Relaxed surfaces of N15V14 (P-6m2)

Miller indices refer to the conventional cell with roughly a = 2.7 Å, c = 37.8 Å. A slab's termination, or an adsorbate's site, needn't be the most stable one. Unless it was free, the lattice is the bulk crystal's, which may come from another functional.

A (0001) slab (15 N and 14 V atoms), relaxed in PBEsol:
29
Lattice="2.7174 0 0 -1.3587 2.3533 0 0 0 51.0378" pbc="T T F"
N 1.359 0.784 7.54
V 0 0 8.447
N 0 1.569 9.872
V 0 0 11.11
N 0 1.569 12.432
V 0 0 13.734
N 0 1.569 15.044
V 0 0 16.354
N 0 1.569 17.662
V 0 0 18.972
N 0 1.569 20.281
V 0 0 21.591
N 0 1.569 22.9
V 0 0 24.21
N 0 1.569 25.519
V 0 0 26.828
N 0 1.569 28.138
V 0 0 29.447
N 0 1.569 30.756
V 0 0 32.066
N 0 1.569 33.375
V 0 0 34.684
N 0 1.569 35.994
V 0 0 37.304
N 0 1.569 38.606
V 0 0 39.928
N 0 1.569 41.166
V 0 0 42.59
N 1.359 0.784 43.498

A (10-10) slab (75 N and 70 V atoms), relaxed in PBEsol with the first 44 atoms held:
145
Lattice="2.7174 0 0 0 37.8297 0 0 0 25.5422" pbc="T T F"
N 1.359 3.227 11.202
N 1.359 5.823 11.202
N 1.359 8.438 11.202
N 1.359 11.057 11.202
N 1.359 13.676 11.202
N 1.359 16.296 11.202
N 1.359 18.915 11.202
N 1.359 21.534 11.202
N 1.359 24.153 11.202
N 1.359 26.773 11.202
N 1.359 29.391 11.202
N 1.359 32.007 11.202
N 1.359 34.602 11.202
N 0 0.676 11.987
N 0 37.154 11.987
V 1.359 1.883 12.771
V 1.359 4.5 12.771
V 1.359 7.128 12.771
V 1.359 9.747 12.771
V 1.359 12.367 12.771
V 1.359 14.986 12.771
V 1.359 17.605 12.771
V 1.359 20.225 12.771
V 1.359 22.844 12.771
V 1.359 25.463 12.771
V 1.359 28.083 12.771
V 1.359 30.702 12.771
V 1.359 33.329 12.771
V 1.359 35.946 12.771
N 0 3.227 13.556
N 0 5.823 13.556
N 0 8.438 13.556
N 0 11.057 13.556
N 0 13.676 13.556
N 0 16.296 13.556
N 0 18.915 13.556
N 0 21.534 13.556
N 0 24.153 13.556
N 0 26.773 13.556
N 0 29.391 13.556
N 0 32.007 13.556
N 0 34.602 13.556
N 1.359 0.676 14.34
N 1.359 37.154 14.34
N 0 0.636 7.332
N 0 37.194 7.332
V 1.359 1.819 8.047
V 1.359 36.011 8.047
V 1.359 4.515 8.142
V 1.359 7.121 8.129
V 1.359 9.752 8.126
V 1.359 12.365 8.125
V 1.359 14.986 8.125
V 1.359 17.605 8.125
V 1.359 20.225 8.125
V 1.359 22.843 8.125
V 1.359 25.464 8.125
V 1.359 28.078 8.126
V 1.359 30.709 8.129
V 1.359 33.315 8.142
N 0 3.226 8.705
N 0 34.604 8.705
N 0 5.82 8.844
N 0 8.438 8.813
N 0 11.057 8.825
N 0 13.676 8.821
N 0 16.296 8.822
N 0 18.915 8.821
N 0 21.534 8.822
N 0 24.153 8.821
N 0 26.772 8.825
N 0 29.392 8.813
N 0 32.009 8.844
N 1.359 0.684 9.612
N 1.359 37.146 9.612
V 0 1.893 10.372
V 0 4.506 10.423
V 0 7.129 10.422
V 0 9.748 10.419
V 0 12.367 10.42
V 0 14.986 10.419
V 0 17.605 10.419
V 0 20.225 10.419
V 0 22.844 10.419
V 0 25.463 10.42
V 0 28.082 10.419
V 0 30.701 10.422
V 0 33.324 10.423
V 0 35.937 10.372
V 0 1.897 15.105
V 0 4.52 15.127
V 0 7.142 15.125
V 0 9.757 15.124
V 0 12.373 15.125
V 0 14.99 15.125
V 0 17.606 15.125
V 0 20.223 15.125
V 0 22.84 15.125
V 0 25.456 15.125
V 0 28.072 15.124
V 0 30.688 15.125
V 0 33.31 15.127
V 0 35.933 15.105
N 1.359 3.229 15.907
N 1.359 5.834 15.893
N 1.359 8.448 15.894
N 1.359 11.064 15.894
N 1.359 13.681 15.894
N 1.359 16.298 15.894
N 1.359 18.915 15.894
N 1.359 21.532 15.894
N 1.359 24.149 15.894
N 1.359 26.765 15.894
N 1.359 29.381 15.894
N 1.359 31.996 15.893
N 1.359 34.601 15.907
N 0 0.651 17.052
N 0 37.178 17.052
V 1.359 2.058 17.441
V 1.359 35.771 17.441
V 1.359 4.591 17.533
V 1.359 7.184 17.513
V 1.359 9.784 17.515
V 1.359 12.389 17.519
V 1.359 14.998 17.52
V 1.359 17.609 17.521
V 1.359 20.221 17.521
V 1.359 22.832 17.52
V 1.359 25.441 17.519
V 1.359 28.046 17.515
V 1.359 30.645 17.513
V 1.359 33.239 17.533
N 0 3.19 18.131
N 0 5.83 18.11
N 0 8.451 18.103
N 0 11.069 18.103
N 0 13.685 18.103
N 0 16.3 18.103
N 0 18.915 18.103
N 0 21.53 18.103
N 0 24.145 18.103
N 0 26.761 18.103
N 0 29.379 18.103
N 0 32 18.11
N 0 34.64 18.131

A (10-12) slab (75 N and 70 V atoms), relaxed in PBEsol with the first 63 atoms held:
145
Lattice="2.7174 0 0 0 38.1214 0 0 0 28.0719" pbc="T T F"
N 0 15.783 11.526
V 0 3.885 11.626
V 1.359 22.379 11.556
N 0 18.383 11.849
V 1.359 24.978 11.879
V 0 6.492 11.951
N 1.359 2.525 12.248
N 0 20.982 12.172
V 1.359 27.577 12.203
V 0 9.091 12.274
N 0 23.581 12.496
V 1.359 30.177 12.526
N 0 36.676 12.544
N 1.359 5.1 12.568
V 0 11.691 12.597
N 0 38.017 12.711
N 0 26.18 12.819
N 1.359 7.696 12.891
V 0 14.29 12.921
V 1.359 32.784 12.85
N 0 28.779 13.143
N 1.359 10.295 13.214
V 0 16.889 13.244
V 1.359 35.381 13.173
N 1.359 12.894 13.538
N 0 31.375 13.465
V 1.359 0.997 13.638
V 0 19.489 13.568
N 0 33.95 13.786
N 1.359 15.493 13.861
V 0 22.088 13.891
V 1.359 3.594 13.962
N 1.359 18.092 14.184
V 0 24.687 14.214
V 1.359 6.201 14.286
N 1.359 20.691 14.508
V 0 27.287 14.538
N 0 2.234 14.583
V 1.359 8.801 14.609
N 1.359 23.291 14.831
N 0 4.81 14.903
V 1.359 11.4 14.933
V 0 29.886 14.861
N 1.359 36.385 14.879
N 1.359 37.727 15.046
N 0 7.405 15.226
N 1.359 25.89 15.155
V 0 32.493 15.186
V 1.359 13.999 15.256
N 0 10.004 15.55
N 1.359 28.489 15.478
V 0 35.09 15.509
V 1.359 16.599 15.58
N 1.359 31.084 15.801
N 0 12.603 15.873
V 1.359 19.198 15.903
V 0 0.707 15.974
N 1.359 33.66 16.121
N 0 15.202 16.196
V 1.359 21.797 16.226
V 0 3.304 16.297
N 0 17.802 16.52
V 1.359 24.397 16.55
V 0 6.868 7.463
V 0 9.594 7.677
N 1.359 5.65 7.99
V 0 12.236 7.982
N 1.359 8.223 8.181
V 0 14.845 8.308
N 1.359 10.84 8.506
V 0 17.454 8.632
N 1.359 13.456 8.835
V 0 20.057 8.956
N 1.359 16.066 9.159
V 0 22.66 9.279
V 1.359 4.17 9.357
N 1.359 18.671 9.485
V 0 25.263 9.602
V 1.359 6.769 9.654
N 1.359 21.273 9.808
N 0 2.933 9.869
V 1.359 9.368 9.94
V 0 27.859 9.926
N 1.359 23.875 10.131
N 0 5.388 10.283
V 1.359 11.969 10.259
V 0 30.473 10.254
N 1.359 37.035 10.303
N 1.359 0.169 10.435
N 1.359 26.476 10.458
N 0 7.989 10.565
V 1.359 14.572 10.585
V 0 33.066 10.594
N 1.359 29.08 10.77
N 0 10.578 10.878
V 1.359 17.176 10.909
V 0 35.757 10.855
N 1.359 31.676 11.124
V 0 1.339 11.202
N 0 13.177 11.2
V 1.359 19.777 11.233
N 1.359 34.281 11.298
V 0 5.934 16.692
N 0 20.402 16.828
N 1.359 1.926 16.935
V 1.359 26.99 16.872
V 0 8.526 16.986
N 0 23.002 17.151
V 1.359 29.585 17.196
N 0 36.107 17.222
N 1.359 4.442 17.268
V 0 11.118 17.314
N 1.359 7.096 17.409
N 0 37.441 17.351
N 0 25.599 17.475
V 1.359 32.189 17.523
V 0 13.71 17.64
N 1.359 9.716 17.732
N 0 28.195 17.798
V 1.359 34.803 17.843
V 0 16.305 17.964
N 1.359 12.324 18.058
N 0 30.791 18.121
V 1.359 0.43 18.306
V 0 18.9 18.284
N 1.359 14.928 18.382
V 1.359 2.991 18.548
N 0 33.373 18.456
V 0 21.493 18.602
N 1.359 17.528 18.705
V 0 24.084 18.924
N 1.359 20.127 19.021
N 0 1.731 19.239
V 0 26.671 19.242
N 1.359 22.724 19.343
V 0 29.252 19.561
N 1.359 25.32 19.667
V 0 31.826 19.905
N 1.359 35.791 19.908
N 1.359 27.92 19.99
V 0 34.351 20.122
N 1.359 37.102 20.07
N 1.359 30.518 20.322
V 0 0.294 20.41
N 1.359 33.138 20.671

A (10-11) slab (75 N and 70 V atoms), relaxed in PBEsol with the first 59 atoms held:
145
Lattice="2.7174 0 0 1.3587 37.9028 0 0 0 27.6274" pbc="T T F"
N 1.359 5.471 11.514
V 2.717 17.279 11.463
V 2.717 19.893 11.625
N 1.359 8.081 11.677
N 1.359 10.695 11.839
V 2.717 22.508 11.788
N 1.359 36.839 11.894
N 2.717 0.285 11.978
N 1.359 13.309 12.002
V 2.717 25.122 11.951
V 2.717 27.736 12.113
N 1.359 15.923 12.164
N 1.359 18.537 12.327
V 2.717 30.351 12.276
V 2.717 32.973 12.439
N 1.359 21.152 12.49
V 2.717 35.585 12.602
N 1.359 23.766 12.652
V 1.359 1.441 12.835
N 1.359 26.38 12.815
V 1.359 4.053 12.998
N 1.359 28.994 12.978
N 1.359 31.604 13.14
V 1.359 6.676 13.161
V 1.359 9.29 13.324
N 1.359 34.195 13.301
V 1.359 11.904 13.486
V 1.359 14.519 13.649
N 2.717 2.734 13.702
V 1.359 17.133 13.812
N 2.717 5.324 13.863
N 2.717 7.935 14.025
V 1.359 19.747 13.974
V 1.359 22.361 14.137
N 2.717 10.549 14.188
N 2.717 36.692 14.242
N 1.359 0.139 14.326
V 1.359 24.976 14.299
N 2.717 13.163 14.351
N 2.717 15.777 14.513
V 1.359 27.59 14.462
V 1.359 30.205 14.625
N 2.717 18.391 14.676
N 2.717 21.006 14.838
V 1.359 32.827 14.788
N 2.717 23.62 15.001
V 1.359 35.439 14.95
V 2.717 1.295 15.184
N 2.717 26.234 15.164
V 2.717 3.907 15.347
N 2.717 28.848 15.326
V 2.717 6.529 15.51
N 2.717 31.458 15.489
N 2.717 34.049 15.65
V 2.717 9.144 15.672
V 2.717 11.758 15.835
V 2.717 14.372 15.998
N 1.359 2.588 16.051
V 2.717 16.987 16.16
N 2.717 1.014 7.03
V 1.359 1.588 7.952
V 1.359 4.334 8.4
V 1.359 6.95 8.525
V 1.359 9.582 8.688
V 1.359 12.189 8.849
N 2.717 3.023 8.94
V 1.359 14.806 9.012
N 2.717 5.613 9.144
V 1.359 17.421 9.174
N 2.717 8.224 9.293
V 1.359 20.036 9.336
N 1.359 0.437 9.535
N 2.717 10.841 9.467
V 1.359 22.651 9.499
N 2.717 13.456 9.625
N 2.717 37.024 9.615
V 1.359 25.268 9.661
N 2.717 16.07 9.788
V 1.359 27.88 9.825
N 2.717 18.685 9.95
V 1.359 30.509 9.993
N 2.717 21.3 10.113
V 1.359 33.136 10.179
V 1.359 35.844 10.226
N 2.717 23.915 10.275
N 2.717 26.531 10.44
V 2.717 1.614 10.452
V 2.717 4.202 10.65
N 2.717 29.151 10.595
V 2.717 6.822 10.816
N 2.717 31.769 10.775
N 2.717 34.38 10.819
V 2.717 9.436 10.976
V 2.717 12.05 11.14
N 1.359 2.868 11.343
V 2.717 14.664 11.302
N 1.359 5.174 16.196
V 2.717 19.596 16.323
N 1.359 7.787 16.359
N 1.359 10.402 16.521
V 2.717 22.206 16.485
V 2.717 24.816 16.646
N 1.359 36.578 16.613
N 2.717 0.011 16.746
N 1.359 13.016 16.684
N 1.359 15.63 16.846
V 2.717 27.426 16.807
N 1.359 18.242 17.009
V 2.717 30.038 16.972
V 2.717 32.659 17.149
N 1.359 20.852 17.172
N 1.359 23.462 17.333
V 2.717 35.33 17.35
V 1.359 1.296 17.502
N 1.359 26.072 17.494
N 1.359 28.681 17.655
V 1.359 3.816 17.753
N 1.359 31.291 17.825
V 1.359 6.412 17.898
N 1.359 33.877 18.031
V 1.359 9.014 18.06
V 1.359 11.618 18.226
N 2.717 2.383 18.254
N 2.717 5.031 18.412
V 1.359 14.225 18.388
N 2.717 7.649 18.562
V 1.359 16.832 18.552
N 2.717 10.266 18.726
V 1.359 19.439 18.714
N 2.717 12.879 18.888
V 1.359 22.043 18.875
V 1.359 24.644 19.035
N 2.717 15.49 19.051
N 2.717 36.062 19.065
N 2.717 18.1 19.214
V 1.359 27.237 19.19
N 2.717 20.708 19.377
V 1.359 29.823 19.353
N 2.717 23.314 19.538
V 1.359 32.392 19.557
N 2.717 25.918 19.699
V 1.359 34.899 19.684
N 2.717 28.518 19.86
N 2.717 31.105 20.044
N 2.717 33.68 20.284

A (10-13) slab (75 N and 70 V atoms), relaxed in PBEsol with the first 81 atoms held:
145
Lattice="2.7174 0 0 1.3587 38.4828 0 0 0 29.311" pbc="T T F"
N 1.359 2.165 11.482
V 1.359 19.45 11.516
N 1.359 36.667 11.537
N 2.717 15.443 11.566
V 2.717 32.764 11.606
N 1.359 28.749 11.655
N 1.359 37.996 11.785
V 2.717 8.718 11.907
N 1.359 4.717 11.958
N 2.717 18.018 12.046
V 1.359 22.024 11.996
N 1.359 31.32 12.135
V 2.717 35.336 12.086
N 1.359 7.288 12.438
V 2.717 11.293 12.387
N 2.717 20.593 12.527
V 1.359 24.599 12.477
N 1.359 33.871 12.611
V 1.359 0.556 12.777
N 1.359 9.862 12.918
V 2.717 13.868 12.868
N 2.717 23.168 13.007
V 1.359 27.174 12.957
V 1.359 3.129 13.258
V 2.717 16.443 13.348
N 1.359 12.437 13.399
V 1.359 29.749 13.438
N 2.717 25.742 13.488
V 1.359 5.711 13.74
N 2.717 1.733 13.795
V 2.717 19.018 13.829
N 1.359 15.012 13.879
V 1.359 32.332 13.92
N 2.717 36.235 13.85
N 2.717 28.317 13.968
N 2.717 37.564 14.098
V 1.359 8.286 14.22
N 2.717 4.285 14.271
V 2.717 21.593 14.309
N 1.359 17.586 14.36
N 2.717 30.888 14.448
V 1.359 34.904 14.4
V 1.359 10.861 14.701
N 2.717 6.856 14.751
N 1.359 20.161 14.84
V 2.717 24.167 14.79
N 2.717 33.44 14.924
V 2.717 0.124 15.091
N 2.717 9.43 15.232
V 1.359 13.436 15.181
N 1.359 22.736 15.321
V 2.717 26.743 15.271
V 2.717 2.697 15.571
N 2.717 12.005 15.712
V 1.359 16.011 15.662
N 1.359 25.311 15.801
V 2.717 29.318 15.751
N 1.359 1.302 16.109
V 2.717 5.28 16.053
V 1.359 18.586 16.142
N 2.717 14.58 16.193
V 2.717 31.9 16.233
N 1.359 35.804 16.164
N 1.359 27.885 16.282
N 1.359 37.133 16.412
V 2.717 7.855 16.534
N 1.359 3.853 16.585
V 1.359 21.161 16.623
N 2.717 17.155 16.673
V 2.717 34.473 16.713
N 1.359 30.456 16.762
V 2.717 10.43 17.014
N 1.359 6.424 17.065
V 1.359 23.736 17.103
N 2.717 19.73 17.154
N 1.359 33.008 17.238
V 2.717 38.176 17.404
N 1.359 8.999 17.545
V 2.717 13.004 17.495
N 2.717 22.304 17.634
V 1.359 26.311 17.584
V 2.717 9.321 7.46
V 2.717 12.048 7.832
N 1.359 8.067 7.916
N 1.359 10.643 8.241
V 2.717 14.678 8.296
N 1.359 13.25 8.73
V 2.717 17.271 8.778
V 1.359 6.487 9.207
N 1.359 15.85 9.218
V 2.717 19.86 9.259
V 1.359 9.099 9.635
N 2.717 5.212 9.667
N 1.359 18.442 9.7
V 2.717 22.442 9.741
V 1.359 11.696 10.072
N 2.717 7.682 10.181
N 1.359 21.025 10.182
V 2.717 25.017 10.221
N 2.717 10.28 10.612
V 1.359 14.282 10.551
N 1.359 23.603 10.667
V 2.717 27.602 10.71
V 2.717 3.494 11.021
V 1.359 16.866 11.033
N 2.717 12.855 11.082
N 1.359 26.182 11.141
V 2.717 30.169 11.196
V 2.717 6.123 11.436
N 1.359 11.591 17.817
V 1.359 2.292 17.87
V 2.717 15.566 18.022
N 2.717 24.882 18.1
V 1.359 28.88 18.064
V 1.359 4.828 18.268
N 1.359 14.166 18.342
N 2.717 0.891 18.43
V 2.717 18.14 18.505
V 1.359 31.46 18.548
N 2.717 35.398 18.488
N 2.717 27.456 18.582
N 2.717 36.723 18.694
N 1.359 16.744 18.838
N 2.717 3.468 18.889
V 2.717 20.711 18.983
V 1.359 34.055 19.018
N 2.717 30.029 19.061
N 1.359 19.321 19.319
V 2.717 23.281 19.458
N 2.717 32.59 19.549
V 1.359 37.796 19.709
N 1.359 21.897 19.798
V 2.717 25.847 19.93
V 2.717 1.866 20.091
N 1.359 24.474 20.273
V 2.717 28.407 20.405
N 1.359 0.57 20.722
N 1.359 27.051 20.752
V 2.717 30.959 20.903
N 1.359 34.925 21.131
N 1.359 29.628 21.241
V 2.717 33.472 21.267
N 1.359 36.227 21.368
N 1.359 32.228 21.743
V 2.717 37.52 21.78
